Relaxed point defects in CdInAsTe (Pmn21)

Each is one defect in a periodic cell, named by the atoms that it adds and removes. Nearby atoms may have rearranged, and its site needn't be the most stable one. Unless it was free, the lattice is the bulk crystal's, which may come from another functional.

One Cd vacancy (As12Cd11In12Te12, charge -2), relaxed in r2SCAN+rVV10:
47
Lattice="0 8.9835 -6.2998 0 8.9835 6.2998 13.2069 0 0" pbc="T T T"
Te 1.957 10.187 -4.677
Te 11.249 10.189 -4.675
Te 6.604 10.162 -4.543
Cd 2.191 7.809 -3.209
Cd 11.031 7.804 -3.213
Cd 6.61 7.681 -3.131
In 2.182 12.438 -3.012
In 11.024 12.439 -3.01
In 6.605 12.538 -2.939
As 4.363 3.424 -1.502
As 8.846 3.427 -1.499
As -0.001 12.416 -1.49
As 4.383 12.412 -1.507
As 8.824 12.411 -1.504
Te 0.006 7.776 -1.364
Te 4.387 7.817 -1.379
Te 8.836 7.817 -1.382
As 13.203 3.125 -1.33
Cd 4.384 10.295 0.032
Cd 8.825 10.294 0.033
Cd 13.203 10.277 0.028
Cd 4.287 1.326 0.1
Cd 8.921 1.324 0.1
In 0.004 5.302 0.126
In 0.004 14.508 0.11
In 4.366 5.417 0.215
In 8.845 5.421 0.216
In 4.365 14.409 0.217
In 8.844 14.411 0.216
As 6.605 5.562 1.647
As 6.606 14.529 1.648
As 2.166 5.557 1.677
As 11.047 5.555 1.676
As 2.168 14.562 1.674
As 11.043 14.559 1.67
Te 11.004 10.15 1.815
Te 2.201 10.152 1.811
Te 6.603 10.161 1.8
Cd 2.064 7.652 3.249
Cd 6.602 7.667 3.203
Cd 11.148 7.644 3.254
In 2.063 12.574 3.409
In 6.606 12.557 3.4
In 11.14 12.574 3.407
Te 4.379 7.818 4.944
Te 8.829 7.819 4.941
Te 0.004 8.024 5.104

One Cd vacancy (As12Cd11In12Te12), loosely relaxed in r2SCAN+rVV10:
47
Lattice="0 8.9835 -6.2998 0 8.9835 6.2998 13.2069 0 0" pbc="T T T"
Te 11.007 10.116 -4.731
Te 6.315 10.171 -4.54
Cd 10.901 7.711 -3.319
Cd 6.575 7.657 -3.23
In 2.048 12.648 -3.238
In 10.937 12.356 -3.053
Cd 2.146 7.278 -2.906
In 6.558 12.533 -2.948
As 4.248 12.415 -1.656
As 13.171 12.38 -1.611
As 4.521 3.542 -1.53
As 8.78 12.347 -1.517
As 8.81 3.339 -1.419
Te 8.77 7.788 -1.434
Te 4.403 7.892 -1.416
Te 13.085 7.881 -1.438
As 0.319 3.391 -1.222
Cd 4.093 1.46 -0.013
Cd 8.795 10.238 0.028
Cd 0.037 10.354 0.029
Cd 4.342 10.385 -0.008
Cd 8.627 1.21 0.137
In 4.376 14.386 0.115
In 13.118 14.401 0.078
In 8.815 5.432 0.18
In 4.424 5.519 0.206
In 8.873 14.317 0.225
In 0.019 5.585 0.271
Te 1.38 1.831 0.789
As 2.143 14.476 1.554
As 6.6 14.498 1.572
As 10.991 5.51 1.674
As 6.62 5.579 1.667
As 2.233 5.851 1.659
Te 2.201 10.137 1.826
Te 6.56 10.138 1.763
Te 11.03 10.053 1.793
As 11.076 14.355 1.783
Cd 6.584 7.676 3.226
Cd 11.082 7.575 3.262
In 2.35 12.534 3.318
In 6.71 12.54 3.302
Cd 2.061 7.75 3.438
In 11.08 12.302 3.536
Te 8.805 7.747 4.972
Te 4.394 7.882 5.011
Te 13.096 7.94 5.151

One Cd vacancy (As12Cd11In12Te12, charge +2), relaxed in r2SCAN+rVV10:
47
Lattice="0 8.9835 -6.2998 0 8.9835 6.2998 13.2069 0 0" pbc="T T T"
Te 11.171 10.239 -4.62
Te 6.758 10.119 -4.469
Cd 6.636 7.579 -3.175
Cd 11.067 7.612 -3.216
In 6.579 12.568 -2.973
In 2.01 12.82 -2.979
Cd 2.261 7.191 -2.911
In 10.929 12.605 -2.948
As 4.288 12.356 -1.652
As 8.739 3.441 -1.485
Te 8.861 7.841 -1.457
Te 0.024 7.969 -1.463
As 8.755 12.378 -1.491
As 13.124 12.387 -1.513
As 4.376 3.446 -1.437
As 13.195 3.534 -1.382
Te 4.468 7.847 -1.397
Cd 4.886 1.238 -0.212
Cd 8.853 1.256 -0.109
Cd 4.364 10.337 0.002
Cd 8.783 10.26 0.04
Cd 0.003 10.355 0.109
In 13.148 14.438 0.121
In 4.465 5.487 0.226
In 8.831 5.484 0.157
In 13.19 5.658 0.211
In 4.371 14.286 0.175
In 8.815 14.346 0.241
Te 0.494 2.034 0.754
As 6.653 5.59 1.648
As 10.995 5.595 1.64
As 2.218 5.744 1.599
As 2.141 14.346 1.616
As 6.569 14.465 1.611
As 11.037 14.413 1.695
Te 2.207 10.054 1.803
Te 6.556 10.122 1.774
Te 10.988 10.055 1.8
Cd 6.549 7.671 3.215
Cd 11.066 7.604 3.285
In 6.554 12.505 3.33
Cd 2.004 7.683 3.36
In 2.207 12.369 3.371
In 10.913 12.386 3.374
Te 4.327 7.743 4.985
Te 8.781 7.735 4.954
Te 13.108 7.916 5.13

One Cd vacancy (As12Cd11In12Te12, charge -1, atomic moments summing to 0.5 μB), relaxed in r2SCAN+rVV10:
47
Lattice="0 8.9835 -6.2998 0 8.9835 6.2998 13.2069 0 0" pbc="T T T"
Te 1.942 10.215 -4.713
Te 11.265 10.227 -4.729
Te 6.61 10.164 -4.529
Cd 11.046 7.828 -3.258
Cd 2.203 7.826 -3.246
Cd 6.619 7.68 -3.141
In 2.202 12.434 -3.009
In 11.018 12.444 -3.012
In 6.611 12.549 -2.951
As 4.41 3.411 -1.464
As 8.791 3.425 -1.468
As 13.199 3.451 -1.499
As 0.004 12.405 -1.517
As 4.395 12.41 -1.51
As 8.824 12.412 -1.511
Te 0.013 7.797 -1.401
Te 4.39 7.824 -1.407
Te 8.856 7.833 -1.414
Cd 4.401 10.288 0.015
Cd 8.801 10.292 0.019
Cd 13.197 10.286 0.015
Cd 4.309 1.298 0.117
Cd 8.898 1.304 0.099
In 0.013 14.469 0.106
In 0.004 5.436 0.244
In 4.376 5.454 0.2
In 8.839 5.464 0.198
In 4.38 14.396 0.217
In 8.84 14.405 0.211
As 6.607 5.574 1.636
As 6.61 14.531 1.645
As 2.204 5.571 1.702
As 11.011 5.579 1.701
As 2.169 14.552 1.68
As 11.053 14.558 1.667
Te 2.201 10.113 1.793
Te 6.598 10.149 1.803
Te 10.997 10.12 1.8
Cd 6.599 7.661 3.207
Cd 2.07 7.647 3.294
Cd 11.145 7.652 3.297
In 10.975 12.523 3.348
In 2.232 12.503 3.351
In 6.599 12.55 3.365
Te 4.387 7.811 4.962
Te 8.818 7.815 4.952
Te 0.004 8.008 5.139

One Cd vacancy (As12Cd11In12Te12, charge +1, atomic moments summing to 0.6 μB), relaxed in r2SCAN+rVV10:
47
Lattice="0 8.9835 -6.2998 0 8.9835 6.2998 13.2069 0 0" pbc="T T T"
Te 11.153 10.153 -4.715
Te 6.408 10.157 -4.573
Cd 10.979 7.705 -3.299
Cd 6.598 7.643 -3.243
In 2.026 12.664 -3.189
In 10.954 12.432 -3.029
In 6.563 12.521 -2.962
Cd 2.192 7.257 -2.905
As 4.253 12.38 -1.668
As 13.163 12.39 -1.58
As 4.443 3.54 -1.481
Te 8.805 7.812 -1.467
As 8.78 12.337 -1.525
As 8.793 3.38 -1.422
Te 4.44 7.883 -1.418
Te 13.139 7.908 -1.44
As 0.24 3.435 -1.268
Cd 4.149 1.372 -0.05
Cd 8.788 10.235 0.03
Cd 4.341 10.365 0
Cd 8.723 1.217 0.059
Cd 0.032 10.361 0.055
In 4.373 14.34 0.123
In 13.123 14.417 0.09
In 4.431 5.541 0.238
In 8.82 5.47 0.179
In 8.861 14.288 0.247
In 0.009 5.613 0.253
Te 1.246 1.889 0.743
As 2.143 14.459 1.557
As 6.585 14.463 1.594
As 10.996 5.548 1.668
As 6.633 5.586 1.677
As 2.217 5.826 1.654
Te 2.2 10.117 1.829
Te 6.558 10.131 1.77
Te 11.016 10.055 1.794
As 11.073 14.368 1.773
Cd 6.58 7.686 3.238
Cd 11.063 7.597 3.275
In 2.299 12.513 3.312
In 6.649 12.504 3.341
Cd 2.013 7.732 3.421
In 11.028 12.316 3.496
Te 8.8 7.721 4.998
Te 4.353 7.825 4.994
Te 13.078 7.95 5.164
